Relaxed surfaces of Zn3Ni2Si (Fd-3m)

Miller indices refer to the conventional cell with roughly a = 10.7 Å. A slab's termination, or an adsorbate's site, needn't be the most stable one. Unless it was free, the lattice is the bulk crystal's, which may come from another functional.

A (100) slab (16 Ni, 8 Si and 24 Zn atoms), relaxed in r2SCAN with the first 24 atoms held:
48
Lattice="7.4893 0 0 0 7.4893 0 0 0 23.9073" pbc="T T F"
Zn 4.321 2.189 5.984
Zn 6.913 2.189 5.984
Zn 4.321 5.301 5.984
Zn 6.913 5.301 5.984
Zn 5.617 0 6.124
Ni 0.591 0 6.668
Ni 3.154 0 6.668
Si 1.872 1.863 6.939
Si 1.872 5.627 6.939
Ni 0.619 3.745 7.451
Ni 3.126 3.745 7.451
Zn 5.617 3.745 7.799
Zn 4.162 1.356 8.482
Zn 7.072 1.356 8.482
Zn 4.162 6.133 8.482
Zn 7.072 6.133 8.482
Zn 1.872 0 9.052
Ni 1.872 2.452 9.302
Ni 1.872 5.038 9.302
Si 0 3.745 9.712
Si 3.745 3.745 9.712
Ni 5.617 2.452 10.122
Ni 5.617 5.038 10.122
Zn 5.617 0 10.372
Zn 0.48 1.424 11.065
Zn 3.265 1.424 11.065
Zn 0.48 6.066 11.065
Zn 3.265 6.066 11.065
Zn 1.872 3.745 11.808
Ni 4.313 3.745 11.934
Ni 6.921 3.745 11.934
Si 5.617 1.884 12.393
Si 5.617 5.606 12.393
Ni 4.323 0 12.749
Ni 6.911 0 12.749
Zn 1.872 0 12.97
Zn 0.306 2.317 13.781
Zn 3.439 2.317 13.781
Zn 0.306 5.172 13.781
Zn 3.439 5.172 13.781
Zn 5.617 3.745 14.437
Ni 5.617 1.247 14.604
Ni 5.617 6.242 14.604
Si 0 0 15.081
Si 3.744 0 15.081
Zn 1.872 3.745 15.242
Ni 1.872 1.246 15.252
Ni 1.872 6.244 15.252

A (100) slab (16 Ni, 8 Si and 24 Zn atoms), relaxed in r2SCAN with the first 24 atoms held:
48
Lattice="7.4893 0 0 0 7.4893 0 0 0 23.9073" pbc="T T F"
Ni 1.872 1.245 6.16
Zn 1.872 3.745 6.176
Ni 1.872 6.245 6.16
Si 3.748 0 6.318
Si 7.486 0 6.318
Ni 5.617 1.251 6.812
Ni 5.617 6.238 6.812
Zn 5.617 3.745 6.987
Zn 0.311 2.316 7.639
Zn 3.434 2.316 7.639
Zn 0.311 5.173 7.639
Zn 3.434 5.173 7.639
Zn 1.872 0 8.439
Ni 4.324 0 8.638
Ni 6.91 0 8.638
Si 5.617 1.872 9.048
Si 5.617 5.617 9.048
Ni 4.324 3.745 9.457
Ni 6.91 3.745 9.457
Zn 1.872 3.745 9.707
Zn 0.47 1.403 10.372
Zn 3.275 1.403 10.372
Zn 0.47 6.087 10.372
Zn 3.275 6.087 10.372
Zn 5.617 0 11.006
Ni 5.617 2.467 11.278
Ni 5.617 5.023 11.278
Si 0.01 3.745 11.725
Si 3.735 3.745 11.725
Ni 1.872 2.439 12.143
Ni 1.872 5.05 12.143
Zn 1.872 0 12.401
Zn 4.173 1.353 12.928
Zn 7.061 1.353 12.928
Zn 4.173 6.136 12.928
Zn 7.061 6.136 12.928
Zn 5.617 3.745 13.618
Ni 0.619 3.745 13.982
Ni 3.126 3.745 13.982
Si 1.872 1.863 14.494
Si 1.872 5.626 14.494
Ni 0.588 0 14.752
Ni 3.157 0 14.752
Zn 5.617 0 15.298
Zn 4.321 2.186 15.436
Zn 6.913 2.186 15.436
Zn 4.321 5.303 15.436
Zn 6.913 5.303 15.436

A (100) slab with H added as an adsorbate (1 H, 16 Ni, 8 Si and 24 Zn atoms), relaxed in r2SCAN with the first 24 atoms held:
49
Lattice="7.4893 0 0 0 7.4893 0 0 0 23.9073" pbc="T T F"
Zn 4.321 2.189 5.984
Zn 6.913 2.189 5.984
Zn 4.321 5.301 5.984
Zn 6.913 5.301 5.984
Zn 5.617 0 6.124
Ni 0.591 0 6.668
Ni 3.154 0 6.668
Si 1.872 1.863 6.939
Si 1.872 5.627 6.939
Ni 0.619 3.745 7.451
Ni 3.126 3.745 7.451
Zn 5.617 3.745 7.799
Zn 4.162 1.356 8.482
Zn 7.072 1.356 8.482
Zn 4.162 6.133 8.482
Zn 7.072 6.133 8.482
Zn 1.872 0 9.052
Ni 1.872 2.452 9.302
Ni 1.872 5.038 9.302
Si 0 3.745 9.712
Si 3.745 3.745 9.712
Ni 5.617 2.452 10.122
Ni 5.617 5.038 10.122
Zn 5.617 0 10.372
Zn 0.475 6.076 11.044
Zn 3.27 6.076 11.044
Zn 0.47 1.43 11.071
Zn 3.274 1.43 11.071
Zn 1.872 3.722 11.752
Ni 4.323 3.748 11.953
Ni 6.911 3.748 11.953
Si 5.617 1.871 12.39
Si 5.617 5.614 12.376
Ni 4.325 7.474 12.758
Ni 6.909 7.474 12.758
Zn 1.872 0.064 12.961
Zn 0.384 5.221 13.675
Zn 3.361 5.221 13.675
Zn 0.308 2.316 13.783
Zn 3.437 2.316 13.783
Zn 5.617 3.704 14.395
Ni 5.617 1.219 14.598
Ni 5.617 6.199 14.648
Si 0.001 0.009 15.093
Si 3.744 0.009 15.093
Zn 1.872 3.769 15.211
Ni 1.872 6.261 15.231
Ni 1.872 1.267 15.267
H 5.617 4.951 15.591

A (100) slab with H added as an adsorbate (1 H, 16 Ni, 8 Si and 24 Zn atoms), relaxed in r2SCAN with the first 24 atoms held:
49
Lattice="7.4893 0 0 0 7.4893 0 0 0 23.9073" pbc="T T F"
Zn 4.321 2.189 5.984
Zn 6.913 2.189 5.984
Zn 4.321 5.301 5.984
Zn 6.913 5.301 5.984
Zn 5.617 0 6.124
Ni 0.591 0 6.668
Ni 3.154 0 6.668
Si 1.872 1.863 6.939
Si 1.872 5.627 6.939
Ni 0.619 3.745 7.451
Ni 3.126 3.745 7.451
Zn 5.617 3.745 7.799
Zn 4.162 1.356 8.482
Zn 7.072 1.356 8.482
Zn 4.162 6.133 8.482
Zn 7.072 6.133 8.482
Zn 1.872 0 9.052
Ni 1.872 2.452 9.302
Ni 1.872 5.038 9.302
Si 0 3.745 9.712
Si 3.745 3.745 9.712
Ni 5.617 2.452 10.122
Ni 5.617 5.038 10.122
Zn 5.617 0 10.372
Zn 0.489 1.437 11.066
Zn 3.256 1.437 11.066
Zn 0.489 6.052 11.066
Zn 3.256 6.052 11.066
Zn 1.872 3.745 11.837
Ni 4.309 3.745 11.946
Ni 6.925 3.745 11.946
Si 5.617 1.885 12.385
Si 5.617 5.604 12.385
Ni 4.326 0 12.713
Ni 6.908 0 12.713
Zn 1.872 0 12.948
Zn 0.338 2.312 13.791
Zn 3.407 2.312 13.791
Zn 0.338 5.178 13.791
Zn 3.407 5.178 13.791
Zn 5.617 3.745 14.405
Ni 5.617 1.261 14.59
Ni 5.617 6.228 14.59
Si 3.772 0 14.985
Si 7.462 0 14.985
Ni 1.872 1.206 15.34
Zn 1.872 3.745 15.316
Ni 1.872 6.283 15.34
H 1.872 0 16.431

A (100) slab with H added as an adsorbate (1 H, 16 Ni, 8 Si and 24 Zn atoms), relaxed in r2SCAN with the first 24 atoms held:
49
Lattice="7.4893 0 0 0 7.4893 0 0 0 23.9073" pbc="T T F"
Ni 1.872 1.245 6.16
Zn 1.872 3.745 6.176
Ni 1.872 6.245 6.16
Si 3.748 0 6.318
Si 7.486 0 6.318
Ni 5.617 1.251 6.812
Ni 5.617 6.238 6.812
Zn 5.617 3.745 6.987
Zn 0.311 2.316 7.639
Zn 3.434 2.316 7.639
Zn 0.311 5.173 7.639
Zn 3.434 5.173 7.639
Zn 1.872 0 8.439
Ni 4.324 0 8.638
Ni 6.91 0 8.638
Si 5.617 1.872 9.048
Si 5.617 5.617 9.048
Ni 4.324 3.745 9.457
Ni 6.91 3.745 9.457
Zn 1.872 3.745 9.707
Zn 0.47 1.403 10.372
Zn 3.275 1.403 10.372
Zn 0.47 6.087 10.372
Zn 3.275 6.087 10.372
Zn 5.623 0.005 11.011
Ni 5.614 2.472 11.279
Ni 5.622 5.037 11.286
Si 0.005 3.75 11.72
Si 3.735 3.757 11.716
Ni 1.876 2.454 12.114
Ni 1.86 5.052 12.139
Zn 1.851 0.009 12.41
Zn 4.173 1.349 12.913
Zn 7.06 1.366 12.946
Zn 4.151 6.137 12.918
Zn 7.063 6.165 12.961
Zn 5.613 3.736 13.613
Ni 0.621 3.74 13.974
Ni 3.118 3.773 13.963
Si 1.903 1.872 14.431
Si 1.849 5.655 14.479
Ni 3.161 0.007 14.745
Ni 0.56 0.044 14.88
Zn 5.587 7.475 15.282
Zn 4.315 2.22 15.415
Zn 4.31 5.292 15.432
Zn 6.906 5.262 15.445
Zn 6.909 2.243 15.46
H 7.453 0.645 16.201

A (100) slab with S added as an adsorbate (16 Ni, 1 S, 8 Si and 24 Zn atoms), relaxed in r2SCAN with the first 24 atoms held:
49
Lattice="7.4893 0 0 0 7.4893 0 0 0 23.9073" pbc="T T F"
Ni 1.872 1.245 6.16
Zn 1.872 3.745 6.176
Ni 1.872 6.245 6.16
Si 3.748 0 6.318
Si 7.486 0 6.318
Ni 5.617 1.251 6.812
Ni 5.617 6.238 6.812
Zn 5.617 3.745 6.987
Zn 0.311 2.316 7.639
Zn 3.434 2.316 7.639
Zn 0.311 5.173 7.639
Zn 3.434 5.173 7.639
Zn 1.872 0 8.439
Ni 4.324 0 8.638
Ni 6.91 0 8.638
Si 5.617 1.872 9.048
Si 5.617 5.617 9.048
Ni 4.324 3.745 9.457
Ni 6.91 3.745 9.457
Zn 1.872 3.745 9.707
Zn 0.47 1.403 10.372
Zn 3.275 1.403 10.372
Zn 0.47 6.087 10.372
Zn 3.275 6.087 10.372
Zn 5.617 0.005 10.999
Ni 5.617 2.457 11.288
Ni 5.617 5.02 11.278
Si 0.01 3.735 11.715
Si 3.735 3.735 11.715
Ni 1.872 2.437 12.123
Ni 1.872 5.054 12.157
Zn 1.872 0.007 12.35
Zn 4.167 6.145 12.894
Zn 7.067 6.145 12.894
Zn 4.226 1.375 13.017
Zn 7.008 1.375 13.017
Zn 5.617 3.723 13.617
Ni 0.618 3.718 13.967
Ni 3.127 3.718 13.967
Si 1.872 1.813 14.416
Si 1.872 5.579 14.51
Ni 0.603 7.443 14.7
Ni 3.142 7.443 14.7
Zn 5.617 7.426 15.31
Zn 4.322 5.261 15.39
Zn 6.912 5.261 15.39
Zn 4.097 2.298 15.601
Zn 7.137 2.298 15.601
S 5.617 1.564 17.08

A (100) slab with S added as an adsorbate (16 Ni, 1 S, 8 Si and 24 Zn atoms), relaxed in r2SCAN with the first 24 atoms held:
49
Lattice="7.4893 0 0 0 7.4893 0 0 0 23.9073" pbc="T T F"
Ni 1.872 1.245 6.16
Zn 1.872 3.745 6.176
Ni 1.872 6.245 6.16
Si 3.748 0 6.318
Si 7.486 0 6.318
Ni 5.617 1.251 6.812
Ni 5.617 6.238 6.812
Zn 5.617 3.745 6.987
Zn 0.311 2.316 7.639
Zn 3.434 2.316 7.639
Zn 0.311 5.173 7.639
Zn 3.434 5.173 7.639
Zn 1.872 0 8.439
Ni 4.324 0 8.638
Ni 6.91 0 8.638
Si 5.617 1.872 9.048
Si 5.617 5.617 9.048
Ni 4.324 3.745 9.457
Ni 6.91 3.745 9.457
Zn 1.872 3.745 9.707
Zn 0.47 1.403 10.372
Zn 3.275 1.403 10.372
Zn 0.47 6.087 10.372
Zn 3.275 6.087 10.372
Zn 5.617 0 11.026
Ni 5.617 2.46 11.257
Ni 5.617 5.029 11.257
Si 0.023 3.745 11.703
Si 3.721 3.745 11.703
Ni 1.872 2.416 12.142
Ni 1.872 5.072 12.141
Zn 1.872 0 12.454
Zn 4.191 1.386 12.979
Zn 7.042 1.387 12.98
Zn 4.188 6.104 12.977
Zn 7.045 6.104 12.978
Zn 5.617 3.746 13.524
Ni 0.629 3.744 13.94
Ni 3.115 3.744 13.94
Si 1.872 1.871 14.51
Si 1.872 5.619 14.508
Ni 0.58 0.001 14.804
Ni 3.164 0.001 14.804
Zn 5.617 7.488 15.059
Zn 4.276 2.252 15.518
Zn 6.959 2.251 15.52
Zn 4.278 5.236 15.513
Zn 6.957 5.237 15.515
S 5.62 3.741 16.947

A (100) slab with S added as an adsorbate (16 Ni, 1 S, 8 Si and 24 Zn atoms), relaxed in r2SCAN with the first 24 atoms held:
49
Lattice="7.4893 0 0 0 7.4893 0 0 0 23.9073" pbc="T T F"
Zn 4.321 2.189 5.984
Zn 6.913 2.189 5.984
Zn 4.321 5.301 5.984
Zn 6.913 5.301 5.984
Zn 5.617 0 6.124
Ni 0.591 0 6.668
Ni 3.154 0 6.668
Si 1.872 1.863 6.939
Si 1.872 5.627 6.939
Ni 0.619 3.745 7.451
Ni 3.126 3.745 7.451
Zn 5.617 3.745 7.799
Zn 4.162 1.356 8.482
Zn 7.072 1.356 8.482
Zn 4.162 6.133 8.482
Zn 7.072 6.133 8.482
Zn 1.872 0 9.052
Ni 1.872 2.452 9.302
Ni 1.872 5.038 9.302
Si 0 3.745 9.712
Si 3.745 3.745 9.712
Ni 5.617 2.452 10.122
Ni 5.617 5.038 10.122
Zn 5.617 0 10.372
Zn 0.484 1.419 11.082
Zn 3.251 1.432 11.054
Zn 0.484 6.071 11.082
Zn 3.251 6.058 11.054
Zn 1.873 3.745 11.807
Ni 4.309 3.745 11.944
Ni 6.924 3.745 11.929
Si 5.625 1.88 12.376
Si 5.625 5.609 12.376
Ni 4.328 0 12.674
Ni 6.935 0 12.812
Zn 1.876 0 13.021
Zn 0.341 2.316 13.802
Zn 3.406 2.312 13.764
Zn 0.341 5.173 13.802
Zn 3.406 5.178 13.764
Zn 5.632 3.745 14.437
Ni 5.6 1.258 14.561
Ni 5.6 6.231 14.561
Si 3.773 0 14.958
Si 7.38 0 15.19
Zn 1.893 3.745 15.318
Ni 1.917 1.261 15.354
Ni 1.917 6.228 15.354
S 1.079 0 16.982
